Relaxed structures: Pnma Sb2S3(100) on Fm-3m PrN(100)

1 cell of Sb2S3(100) on 3 of PrN(100), with [010] along [011]; the film is strained by −1.6% and −4.2% in the plane and +2.7% along its normal. The learned potential PET-MAD placed the film on the substrate, for up to three pairs of terminations. DFT then relaxed up to 6 Å on each side of the interface, with the rest of the substrate held and the rest of the film rigid, and the same atoms of each slab alone.

The interface (27 N, 27 Pr, 24 S and 16 Sb atoms), relaxed in r2SCAN+rVV10:
94
Lattice="3.6786 0 0 0 11.0358 0 0 0 60.48" pbc="T T F"
Pr 0.002 0.002 7.338
Pr 0.002 3.68 7.338
Pr 0.002 7.359 7.338
N 1.835 1.831 7.446
N 1.835 5.51 7.446
N 1.835 9.188 7.446
N 3.676 0.002 9.813
N 3.676 3.681 9.813
N 3.676 7.36 9.813
Pr 1.841 1.839 9.903
Pr 1.841 5.518 9.903
Pr 1.841 9.196 9.903
Pr 0 0 12.536
N 1.839 1.839 12.536
Pr 0 3.679 12.536
N 1.839 5.518 12.536
Pr 0 7.357 12.536
N 1.839 9.197 12.536
N 0 0 15.137
Pr 1.839 1.839 15.137
N 0 3.679 15.137
Pr 1.839 5.518 15.137
N 0 7.357 15.137
Pr 1.839 9.197 15.137
Pr 0 0 17.738
N 1.839 1.839 17.738
Pr 0 3.679 17.738
N 1.839 5.518 17.738
Pr 0 7.357 17.738
N 1.839 9.197 17.738
N 0 0 20.34
Pr 1.839 1.839 20.34
N 0 3.679 20.34
Pr 1.839 5.518 20.34
N 0 7.357 20.34
Pr 1.839 9.197 20.34
Pr 0 0 22.941
N 1.839 1.839 22.941
Pr 0 3.679 22.941
N 1.839 5.518 22.941
Pr 0 7.357 22.941
N 1.839 9.197 22.941
Pr 1.838 5.499 25.545
Pr 1.839 1.854 25.558
N 0 3.666 25.579
N 3.678 7.358 25.599
Pr 1.839 9.179 25.566
N 0.001 11.027 25.611
N 1.847 5.489 27.936
N 1.847 1.854 27.993
N 1.849 9.246 27.998
Pr 0 0.018 28.082
Pr 3.675 3.675 28.146
Pr 3.674 7.287 28.113
S 1.834 7.499 30.633
S 3.676 4.548 31.333
Sb 3.67 9.299 31.315
Sb 1.837 5.805 32.527
S 1.835 10.947 32.542
Sb 3.675 2.127 33.484
S 3.675 8.165 33.545
S 1.836 3.465 34.562
Sb 1.837 9.837 34.798
S 3.676 0.62 35.494
S 1.836 6.176 36.558
Sb 3.678 4.424 37.232
S 3.672 8.962 37.477
S 1.837 2.65 38.43
Sb 1.833 7.656 38.628
Sb 3.675 0.43 39.31
S 3.671 5.442 39.497
S 1.836 10.188 40.478
Sb 1.834 3.644 40.707
S 3.671 1.902 41.395
S 1.834 7.443 42.428
Sb 3.672 9.188 43.109
S 3.672 4.658 43.345
S 1.831 10.969 44.312
Sb 1.832 5.956 44.494
Sb 3.672 2.15 45.185
S 3.673 8.164 45.372
S 1.833 3.436 46.338
Sb 1.833 9.952 46.574
S 3.674 0.668 47.252
S 1.835 6.217 48.254
Sb 3.676 4.415 48.977
S 3.671 9.034 49.281
S 1.839 2.699 50.172
Sb 1.833 7.613 50.336
Sb 3.676 0.228 51.214
S 3.675 5.496 51.199
Sb 1.835 3.631 52.442
S 1.837 10.088 52.426
S 3.675 1.963 53.191

The strained slab of Pnma Sb2S3(100) alone (24 S and 16 Sb atoms), relaxed in r2SCAN+rVV10:
40
Lattice="3.6786 0 0 0 11.0358 0 0 0 35.84" pbc="T T F"
S 1.832 7.488 6.62
S 3.672 4.571 7.391
Sb 3.671 9.166 7.38
Sb 1.833 5.777 8.575
S 1.831 11.001 8.623
Sb 3.67 2.142 9.499
S 3.671 8.215 9.63
S 1.83 3.535 10.558
Sb 1.831 9.941 10.85
S 3.67 0.716 11.562
S 1.831 6.206 12.569
Sb 3.673 4.454 13.243
S 3.667 8.992 13.489
S 1.832 2.68 14.441
Sb 1.828 7.686 14.639
Sb 3.67 0.46 15.322
S 3.666 5.472 15.509
S 1.831 10.218 16.489
Sb 1.828 3.674 16.719
S 3.666 1.932 17.406
S 1.829 7.473 18.44
Sb 3.667 9.219 19.121
S 3.667 4.688 19.356
S 1.825 10.999 20.323
Sb 1.827 5.986 20.505
Sb 3.667 2.18 21.196
S 3.668 8.194 21.383
S 1.827 3.466 22.349
Sb 1.828 9.982 22.585
S 3.668 0.698 23.263
S 1.83 6.247 24.265
Sb 3.671 4.445 24.989
S 3.666 9.064 25.292
S 1.834 2.729 26.184
Sb 1.828 7.643 26.348
Sb 3.671 0.258 27.226
S 3.67 5.526 27.21
S 1.831 10.118 28.437
Sb 1.83 3.66 28.454
S 3.67 1.993 29.202
